Relaxed structures from a DFT study of these cases, among others:
- the reaction In* + 3 F* → In vacancy + InF3(g) at a top In atom (originally bonded to 3 O and 3 F) on fluorinated bixbyite In2O3(111), with 3.4 F per nm²
- the reaction InBr2* + F* + HBr(g) → InBr3* + HF(g) at a top In atom (originally bonded to 3 O and 3 F) on fluorinated bixbyite In2O3(111), with 3.4 F per nm²
- the reaction InBr3* → In vacancy + InBr3(g) at a top In atom (originally bonded to 3 O and 3 F) on fluorinated bixbyite In2O3(111), with 3.4 F per nm²
- the reaction In* + 3 F* + 3 HBr(g) → In vacancy + InBr3(g) + 3 HF(g) at a top In atom (originally bonded to 3 O and 3 F) on fluorinated bixbyite In2O3(111), with 3.4 F per nm²
- a top In atom (originally bonded to 3 O and 3 F) carrying 3 Br (the surface has 3 F fewer) on fluorinated bixbyite In2O3(111), with 3.4 F per nm²
- a top In atom (originally bonded to 3 O and 3 F) carrying 2 Br (the surface has 2 F fewer) on fluorinated bixbyite In2O3(111), with 3.4 F per nm²
- the reaction In* + 3 F* + 3 SiBr4(g) → In vacancy + InBr3(g) + 3 SiFBr3(g) at a top In atom (originally bonded to 3 O and 3 F) on fluorinated bixbyite In2O3(111), with 3.4 F per nm²
- the reaction InBr2* + F* + SiBr4(g) → InBr3* + SiFBr3(g) at a top In atom (originally bonded to 3 O and 3 F) on fluorinated bixbyite In2O3(111), with 3.4 F per nm²

They can include metastable forms and reference structures, such as a clean host or a free molecule. Learned potentials proposed many of the starting structures, and made any amorphous part.

A slab (3 Br, 9 F, 48 In and 66 O atoms), relaxed in r2SCAN+rVV10 with the first 43 atoms held:
126
Lattice="14.3236 0 0 -7.1618 12.4046 0 0 0 27.5" pbc="T T F"
F 4.151 0.143 6.001
F 12.12 3.526 6
F 5.206 8.733 6
F -0.077 6.39 6.285
F 1.662 9.144 6.285
F -1.592 9.274 6.285
O 3.451 6.006 6.653
O -3.689 6.41 6.653
O 0.23 12.391 6.653
O 8.844 3.03 6.839
O 5.36 3.228 6.839
O 7.274 6.145 6.839
O 10.521 0.148 6.889
O 2.026 3.216 6.889
O 8.93 9.039 6.889
In -1.907 5.341 7.19
In 3.485 8.084 7.189
In -1.586 11.382 7.19
In 3.672 1.929 7.34
In 7.034 1.99 7.258
In 10.812 2.217 7.339
In 9.079 5.097 7.258
In 5.366 5.315 7.258
In 6.993 8.256 7.339
In -0.003 8.269 7.433
In 1.715 5.209 7.535
In -3.512 8.311 7.535
In 1.789 11.287 7.535
In 0.351 2.24 7.654
In -5.401 10.977 7.653
In 5.042 11.591 7.654
O 1.878 0.639 7.798
O 12.827 1.309 7.797
O 6.772 10.455 7.797
O -0.246 4.362 8.107
O 3.502 10.012 8.106
O -3.265 10.432 8.107
O 5.278 0.785 8.201
O 11.001 4.179 8.202
O 5.2 7.438 8.201
O -1.668 7.31 8.318
O 1.661 7.307 8.317
O -0.001 10.191 8.318
O 7.31 2.245 9.323
O 5.448 4.948 9.323
O 8.72 5.209 9.323
O 10.562 1.838 9.541
O 3.469 2.336 9.541
O 7.447 8.229 9.541
O 1.936 4.873 9.702
O -3.914 8.288 9.702
O 1.969 11.647 9.702
O 0.288 2.012 9.845
O -5.567 11.146 9.845
O 5.271 11.65 9.845
In 2.048 0.871 10.183
In 5.413 1.29 10.205
In 12.54 1.34 10.183
In 10.495 4.043 10.205
In 5.57 7.069 10.205
In 6.889 10.192 10.182
In 0.004 4.132 10.316
In -3.588 10.332 10.316
In 3.577 10.343 10.316
In 7.159 4.134 10.353
In 8.753 1.203 10.452
In 3.824 4.22 10.452
In 1.782 6.921 10.467
In 8.901 6.979 10.452
In -2.062 7.397 10.467
In 0.272 10.489 10.467
O -0.299 6.241 10.773
O 1.902 9.027 10.773
O -1.611 9.54 10.773
O -1.931 3.378 10.946
O 5.198 9.044 10.945
O -3.274 12.385 10.946
O 6.863 0.045 11.116
O 10.848 5.922 11.116
O 3.767 6.435 11.115
O 5.598 3.049 11.366
O 8.879 3.324 11.367
O 7.001 6.029 11.366
O 9.099 0.839 12.45
O 12.665 0.943 12.37
O 1.643 0.961 12.37
O 3.335 4.102 12.45
O 7.17 10.497 12.37
O 0.263 3.922 12.505
O 9.043 7.461 12.45
O -3.9 10.213 12.505
O 3.629 10.672 12.505
O 1.485 6.977 12.795
O -1.865 7.626 12.796
O 0.372 10.203 12.796
In -0.346 6.034 12.956
In 2.105 9.09 12.957
In -1.768 9.684 12.957
In -1.752 3.091 13.109
In 5.357 9.343 13.109
In -3.612 12.374 13.109
In 14.321 -0.001 13.241
In 7.311 0.012 13.313
In 3.514 6.064 13.313
In 10.653 6.327 13.313
In 8.928 2.965 13.448
In 5.263 3.187 13.448
In 7.288 6.25 13.448
In 10.765 0.194 13.478
In 1.945 2.982 13.478
In 8.768 9.226 13.478
O -2.014 5.076 13.753
O 3.768 8.123 13.753
O -1.762 11.608 13.753
O 7.045 2.117 13.869
O 8.963 5.044 13.869
O 5.469 5.241 13.869
O 3.717 1.874 13.986
O 10.838 2.283 13.986
O 6.923 8.246 13.986
F 2.253 4.842 14.65
F 1.839 11.935 14.65
F -4.099 8.031 14.65
Br 0.003 2.123 15.16
Br -5.329 11.338 15.16
Br 5.318 11.348 15.16

A molecule (6 Br and 2 In atoms), relaxed in r2SCAN+rVV10:
8
pbc="F F F"
In 0.421 0.092 1.792
Br -1.719 -0.703 0.444
Br -0.216 1.887 3.319
Br 1.73 -1.882 2.392
In -0.439 -0.06 -1.79
Br 0.493 -2.101 -2.755
Br -1.737 1.616 -3
Br 1.468 1.152 -0.402
